Relaxed structures from a DFT study of I on Se's site at the coherent twin boundary on (111) in ZnSe (F-43m)

They can include metastable forms and reference structures, such as a clean host or a free molecule. Learned potentials proposed many of the starting structures, and made any amorphous part.

A guest at one site (ISe119Zn120, charge +1), relaxed in r2SCAN:
240
Lattice="12.0207 -6.9402 0 0 13.8803 0 0 0 32.7394" pbc="T T T"
Se 6.014 -3.471 2.439
Se 9.987 -3.439 2.431
I 0 0 2.439
Se 4.049 0.011 2.431
Se 8.014 0 2.43
Se 10.006 3.428 2.431
Se 2.034 3.501 2.431
Se 6.008 3.469 2.439
Se 0 6.944 2.439
Se 4.007 6.94 2.43
Se 7.972 6.951 2.431
Se 2.015 10.368 2.431
Zn 8.003 -4.62 3.29
Zn 6.043 -1.167 3.275
Zn 10.01 -1.123 3.275
Zn 4.019 2.32 3.29
Zn 7.99 2.291 3.274
Zn 2.011 5.817 3.275
Zn 5.979 5.774 3.275
Zn 0 9.241 3.29
Zn 4.032 9.231 3.275
Zn 2.272 -1.312 3.377
Zn 0 2.624 3.377
Zn 9.75 5.629 3.377
Se 8.006 -4.622 5.726
Se 6.013 -1.158 5.72
Se 10.018 -1.154 5.721
Se 4.016 2.318 5.726
Se 8.012 2.313 5.72
Se 2.004 5.786 5.721
Se 6.009 5.782 5.72
Se 0 9.244 5.726
Se 4.009 9.253 5.72
Se 2.016 -1.163 5.763
Se 0 2.327 5.763
Se 10.005 5.777 5.763
Zn 9.994 -5.77 6.565
Zn 4.033 -2.328 6.585
Zn 8.016 -2.306 6.561
Zn 2.028 1.171 6.565
Zn 6.017 1.151 6.561
Zn 10.01 1.155 6.561
Zn 4.006 4.635 6.561
Zn 7.988 4.612 6.585
Zn 0 4.657 6.585
Zn 2.011 8.095 6.561
Zn 6.005 8.091 6.561
Zn 0 11.54 6.564
Se 10.018 -5.783 9.008
Se 4.013 -2.317 9.022
Se 8.017 -2.313 9.007
Se 2.003 1.157 9.008
Se 6.01 1.155 9.007
Se 10.016 1.159 9.007
Se 0 4.634 9.023
Se 4.005 4.627 9.007
Se 8.008 4.623 9.022
Se 2.005 8.099 9.007
Se 6.012 8.095 9.007
Se 0 11.567 9.008
Zn 8.013 -4.626 9.835
Zn 2.006 -1.158 9.836
Zn 6.017 -1.156 9.841
Zn 10.014 -1.151 9.841
Zn 0 2.316 9.836
Zn 4.009 2.314 9.835
Zn 8.012 2.308 9.841
Zn 2.008 5.789 9.841
Zn 6.004 5.784 9.841
Zn 10.016 5.783 9.836
Zn 4.01 9.248 9.841
Zn 0 9.252 9.835
Se 8.015 -4.627 12.277
Se 2.004 -1.156 12.277
Se 6.012 -1.156 12.282
Se 10.017 -1.155 12.282
Se 0 2.313 12.277
Se 4.007 2.313 12.277
Se 8.014 2.312 12.282
Se 2.005 5.785 12.282
Se 6.009 5.784 12.282
Se 10.018 5.784 12.277
Se 0 9.254 12.277
Se 4.008 9.252 12.282
Zn 6.012 -3.47 13.1
Zn 10.017 -3.47 13.099
Zn 0 0 13.099
Zn 4.008 0 13.099
Zn 8.014 0 13.104
Zn 2.004 3.47 13.099
Zn 6.01 3.47 13.1
Zn 10.018 3.47 13.099
Zn 0 6.941 13.1
Zn 4.007 6.94 13.104
Zn 8.014 6.94 13.099
Zn 2.004 10.41 13.099
Se 6.011 -3.47 15.546
Se 10.018 -3.47 15.545
Se 0 0 15.545
Se 4.007 0 15.545
Se 8.014 0 15.549
Se 2.004 3.47 15.545
Se 6.01 3.47 15.546
Se 10.018 3.471 15.545
Se 0 6.941 15.546
Se 4.007 6.94 15.549
Se 8.015 6.94 15.545
Se 2.004 10.411 15.545
Zn 10.018 -5.783 16.362
Zn 4.007 -2.313 16.362
Zn 8.015 -2.314 16.363
Zn 2.004 1.157 16.362
Zn 6.01 1.157 16.363
Zn 10.018 1.158 16.363
Zn 0 4.627 16.362
Zn 4.007 4.626 16.363
Zn 8.014 4.627 16.362
Zn 2.003 8.098 16.363
Zn 6.012 8.097 16.363
Zn 0 11.567 16.362
Se 10.018 -5.783 18.812
Se 4.007 -2.313 18.812
Se 8.014 -2.314 18.813
Se 2.004 1.157 18.812
Se 6.01 1.157 18.813
Se 10.018 1.157 18.813
Se 0.001 4.627 18.812
Se 4.007 4.627 18.813
Se 8.014 4.627 18.812
Se 2.004 8.097 18.813
Se 6.011 8.097 18.813
Se 0.001 11.567 18.812
Zn 8.015 -4.627 19.625
Zn 2.004 -1.156 19.624
Zn 6.011 -1.156 19.624
Zn 10.018 -1.156 19.624
Zn 0.001 2.314 19.624
Zn 4.007 2.314 19.625
Zn 8.014 2.314 19.624
Zn 2.004 5.784 19.624
Zn 6.011 5.784 19.624
Zn 10.018 5.784 19.624
Zn 0.001 9.254 19.625
Zn 4.007 9.254 19.624
Se 8.014 -4.626 22.079
Se 2.004 -1.156 22.079
Se 6.011 -1.156 22.078
Se 10.017 -1.157 22.078
Se 0 2.314 22.079
Se 4.008 2.314 22.079
Se 8.015 2.313 22.078
Se 2.004 5.784 22.078
Se 6.011 5.784 22.078
Se 10.018 5.784 22.079
Se 0 9.253 22.08
Se 4.007 9.253 22.078
Zn 6.009 -3.469 22.891
Zn 10.018 -3.47 22.892
Zn 0 0 22.892
Zn 4.007 0 22.892
Zn 8.014 0 22.893
Zn 2.004 3.471 22.892
Zn 6.012 3.471 22.891
Zn 10.017 3.47 22.892
Zn 0 6.939 22.891
Zn 4.007 6.94 22.893
Zn 8.014 6.94 22.892
Zn 2.004 10.41 22.892
Se 6.007 -3.467 25.355
Se 10.017 -3.469 25.357
Se 0 0 25.358
Se 4.008 0.001 25.357
Se 8.014 0 25.358
Se 2.005 3.471 25.357
Se 6.015 3.473 25.355
Se 10.018 3.47 25.357
Se 0 6.936 25.355
Se 4.007 6.941 25.358
Se 8.014 6.941 25.357
Se 2.004 10.41 25.357
Zn 8.01 -4.624 26.155
Zn 2.005 -1.157 26.161
Zn 6.011 -1.155 26.165
Zn 10.017 -1.157 26.165
Zn 0.001 2.315 26.161
Zn 4.012 2.316 26.155
Zn 8.015 2.313 26.165
Zn 2.005 5.784 26.165
Zn 6.011 5.785 26.165
Zn 10.017 5.783 26.161
Zn 0 9.249 26.155
Zn 4.007 9.253 26.165
Se 8.002 -4.619 28.616
Se 2.005 -1.157 28.625
Se 6.011 -1.155 28.627
Se 10.016 -1.157 28.627
Se 0 2.315 28.625
Se 4.02 2.321 28.616
Se 8.016 2.313 28.628
Se 2.005 5.783 28.627
Se 6.011 5.786 28.628
Se 10.017 5.783 28.625
Se 0 9.239 28.616
Se 4.006 9.253 28.628
Zn 10.001 -5.774 29.398
Zn 4.01 -2.315 29.427
Zn 8.013 -2.311 29.434
Zn 2.02 1.166 29.398
Zn 6.014 1.157 29.434
Zn 10.016 1.154 29.434
Zn 0 4.63 29.427
Zn 4.009 4.63 29.434
Zn 8.011 4.626 29.427
Zn 2.005 8.095 29.434
Zn 6.008 8.097 29.434
Zn 0 11.548 29.398
Se 9.984 -5.764 31.873
Se 4.018 -2.319 31.895
Se 8.013 -2.312 31.899
Se 2.037 1.176 31.874
Se 6.012 1.157 31.899
Se 10.017 1.156 31.899
Se 0 4.639 31.895
Se 4.008 4.628 31.899
Se 8.004 4.621 31.895
Se 2.004 8.096 31.899
Se 6.01 8.097 31.899
Se 0 11.528 31.873
Zn 0 0 32.382
Zn 6.02 -3.475 32.72
Zn 10.025 -3.446 32.703
Zn 4.024 -0.019 32.704
Zn 8.014 0 32.711
Zn 1.996 3.494 32.703
Zn 6.002 3.465 32.72
Zn 9.993 3.465 32.703
Zn 4.007 6.94 32.711
Zn 7.998 6.922 32.704
Zn 0 6.951 32.72
Zn 2.028 10.405 32.703

A guest at one site (ISe119Zn120, charge +1), relaxed in r2SCAN:
240
Lattice="12.0207 -6.9402 0 0 13.8803 0 0 0 32.7394" pbc="T T T"
Se 6.01 -3.47 2.438
Se 10.017 -3.47 2.439
Se 0 0 2.438
Se 4.007 0 2.439
Se 8.014 0 2.436
Se 2.004 3.47 2.439
Se 6.011 3.47 2.438
Se 10.018 3.47 2.438
Se 0 6.94 2.438
Se 4.007 6.94 2.435
Se 8.014 6.941 2.439
Se 2.003 10.41 2.439
Zn 8.014 -4.626 3.246
Zn 2.004 -1.156 3.246
Zn 6.011 -1.156 3.244
Zn 10.017 -1.156 3.244
Zn 0 2.314 3.246
Zn 4.008 2.314 3.246
Zn 8.014 2.313 3.244
Zn 2.005 5.784 3.244
Zn 6.01 5.784 3.244
Zn 10.018 5.784 3.246
Zn 0 9.253 3.246
Zn 4.007 9.253 3.244
Se 8.013 -4.626 5.705
Se 2.004 -1.157 5.705
Se 6.013 -1.156 5.703
Se 10.016 -1.155 5.703
Se 0 2.314 5.705
Se 4.008 2.314 5.705
Se 8.014 2.311 5.703
Se 2.006 5.785 5.703
Se 6.008 5.785 5.703
Se 10.017 5.783 5.705
Se 0 9.253 5.705
Se 4.008 9.251 5.703
Zn 10.016 -5.782 6.513
Zn 4.011 -2.315 6.506
Zn 8.015 -2.313 6.516
Zn 2.005 1.158 6.513
Zn 6.011 1.156 6.516
Zn 10.017 1.157 6.516
Zn 0 4.632 6.506
Zn 4.007 4.627 6.516
Zn 8.01 4.625 6.506
Zn 2.004 8.097 6.516
Zn 6.011 8.097 6.516
Zn 0 11.566 6.512
Se 10.017 -5.783 8.984
Se 4.02 -2.321 8.974
Se 8.016 -2.312 8.985
Se 2.005 1.157 8.984
Se 6.011 1.155 8.985
Se 10.016 1.158 8.985
Se 0 4.642 8.974
Se 4.006 4.628 8.985
Se 8.001 4.619 8.974
Se 2.005 8.098 8.985
Se 6.011 8.095 8.985
Se 0 11.566 8.983
Zn 8.011 -4.625 9.787
Zn 2.02 -1.166 9.758
Zn 6.014 -1.156 9.794
Zn 10.016 -1.154 9.794
Zn 0 2.333 9.758
Zn 4.01 2.315 9.787
Zn 8.013 2.311 9.794
Zn 2.005 5.786 9.794
Zn 6.008 5.784 9.794
Zn 10.001 5.774 9.758
Zn 0 9.25 9.786
Zn 4.008 9.251 9.794
Se 2.038 -1.176 12.232
Se 0.001 2.353 12.232
Se 9.984 5.764 12.232
Se 8.004 -4.621 12.254
Se 6.012 -1.157 12.258
Se 10.017 -1.156 12.258
Se 4.018 2.319 12.254
Se 8.014 2.313 12.258
Se 2.004 5.784 12.258
Se 6.01 5.784 12.258
Se 0 9.242 12.254
Se 4.008 9.253 12.258
Zn 0 0 12.74
Zn 6.001 -3.465 13.079
Zn 9.993 -3.465 13.062
Zn 4.024 0.019 13.062
Zn 8.014 0 13.069
Zn 10.026 3.446 13.062
Zn 2.028 3.475 13.062
Zn 6.02 3.476 13.079
Zn 0 6.93 13.079
Zn 4.007 6.94 13.069
Zn 7.998 6.959 13.062
Zn 1.995 10.387 13.062
Se 6.008 -3.468 15.537
Se 10.006 -3.428 15.53
I 0 0 15.537
Se 4.049 -0.011 15.529
Se 8.014 0 15.528
Se 9.987 3.44 15.529
Se 2.015 3.512 15.53
Se 6.013 3.472 15.537
Se 0 6.937 15.537
Se 4.007 6.94 15.528
Se 7.972 6.929 15.53
Se 2.034 10.38 15.529
Zn 4.018 -2.32 16.388
Zn 7.989 -2.291 16.373
Zn 10.01 1.124 16.373
Zn 6.042 1.167 16.373
Zn 0 4.64 16.388
Zn 4.032 4.649 16.373
Zn 8.003 4.62 16.388
Zn 2.011 8.064 16.373
Zn 5.978 8.107 16.373
Zn 9.75 -5.629 16.476
Zn 2.271 1.311 16.476
Zn 0 11.257 16.476
Se 4.015 -2.318 18.824
Se 8.012 -2.312 18.819
Se 6.012 1.158 18.819
Se 10.017 1.154 18.819
Se 0 4.636 18.824
Se 4.009 4.628 18.819
Se 8.006 4.622 18.824
Se 2.004 8.095 18.819
Se 6.009 8.098 18.819
Se 10.005 -5.776 18.863
Se 2.016 1.164 18.863
Se 0 11.553 18.863
Zn 7.988 -4.612 19.678
Zn 2.027 -1.17 19.658
Zn 6.016 -1.152 19.654
Zn 10.01 -1.154 19.654
Zn 0 2.341 19.658
Zn 4.033 2.329 19.678
Zn 8.016 2.306 19.654
Zn 2.011 5.786 19.654
Zn 6.005 5.789 19.654
Zn 9.994 5.77 19.658
Zn 0 9.223 19.678
Zn 4.005 9.246 19.654
Se 8.008 -4.624 22.109
Se 2.004 -1.157 22.096
Se 6.011 -1.156 22.094
Se 10.016 -1.157 22.094
Se 0 2.314 22.096
Se 4.013 2.317 22.109
Se 8.015 2.313 22.094
Se 2.005 5.783 22.094
Se 6.01 5.784 22.094
Se 10.017 5.783 22.096
Se 0 9.247 22.109
Se 4.006 9.253 22.094
Zn 6.003 -3.466 22.932
Zn 10.016 -3.467 22.928
Zn 0 0 22.926
Zn 4.01 -0.001 22.928
Zn 8.014 0 22.928
Zn 2.004 3.473 22.928
Zn 6.017 3.474 22.932
Zn 10.015 3.468 22.928
Zn 0 6.932 22.932
Zn 4.007 6.94 22.928
Zn 8.011 6.939 22.928
Zn 2.006 10.408 22.928
Se 6.008 -3.469 25.379
Se 10.017 -3.47 25.376
Se 0 0 25.373
Se 4.007 0 25.376
Se 8.014 0 25.376
Se 2.003 3.47 25.376
Se 6.012 3.471 25.379
Se 10.017 3.47 25.376
Se 0 6.938 25.379
Se 4.007 6.94 25.376
Se 8.014 6.94 25.376
Se 2.003 10.41 25.376
Zn 8.013 -4.626 26.198
Zn 2.003 -1.157 26.198
Zn 6.01 -1.156 26.2
Zn 10.016 -1.157 26.2
Zn 0 2.313 26.198
Zn 4.008 2.314 26.198
Zn 8.015 2.313 26.2
Zn 2.004 5.783 26.2
Zn 6.01 5.785 26.2
Zn 10.018 5.784 26.198
Zn 0 9.253 26.198
Zn 4.006 9.253 26.2
Se 8.014 -4.627 28.643
Se 2.003 -1.156 28.644
Se 6.01 -1.156 28.645
Se 10.017 -1.157 28.645
Se 0 2.313 28.644
Se 4.007 2.313 28.643
Se 8.014 2.313 28.645
Se 2.004 5.783 28.645
Se 6.01 5.784 28.645
Se 10.018 5.784 28.644
Se 0 9.254 28.643
Se 4.006 9.253 28.645
Zn 10.017 -5.783 29.46
Zn 4.007 -2.313 29.46
Zn 8.014 -2.314 29.461
Zn 2.004 1.157 29.46
Zn 6.01 1.157 29.461
Zn 10.018 1.157 29.461
Zn 0 4.626 29.461
Zn 4.007 4.626 29.461
Zn 8.014 4.627 29.461
Zn 2.003 8.097 29.461
Zn 6.011 8.097 29.461
Zn 0 11.567 29.46
Se 10.017 -5.783 31.911
Se 4.007 -2.313 31.911
Se 8.014 -2.314 31.911
Se 2.004 1.157 31.911
Se 6.01 1.157 31.911
Se 10.018 1.157 31.911
Se 0 4.627 31.911
Se 4.007 4.626 31.911
Se 8.014 4.627 31.911
Se 2.003 8.097 31.911
Se 6.011 8.097 31.911
Se 0 11.567 31.911
Zn 6.01 -3.47 32.723
Zn 10.017 -3.47 32.723
Zn 0 0 32.723
Zn 4.007 0 32.723
Zn 8.014 0 32.721
Zn 2.004 3.47 32.723
Zn 6.011 3.47 32.723
Zn 10.018 3.47 32.723
Zn 0 6.94 32.723
Zn 4.007 6.94 32.721
Zn 8.014 6.94 32.723
Zn 2.003 10.41 32.723
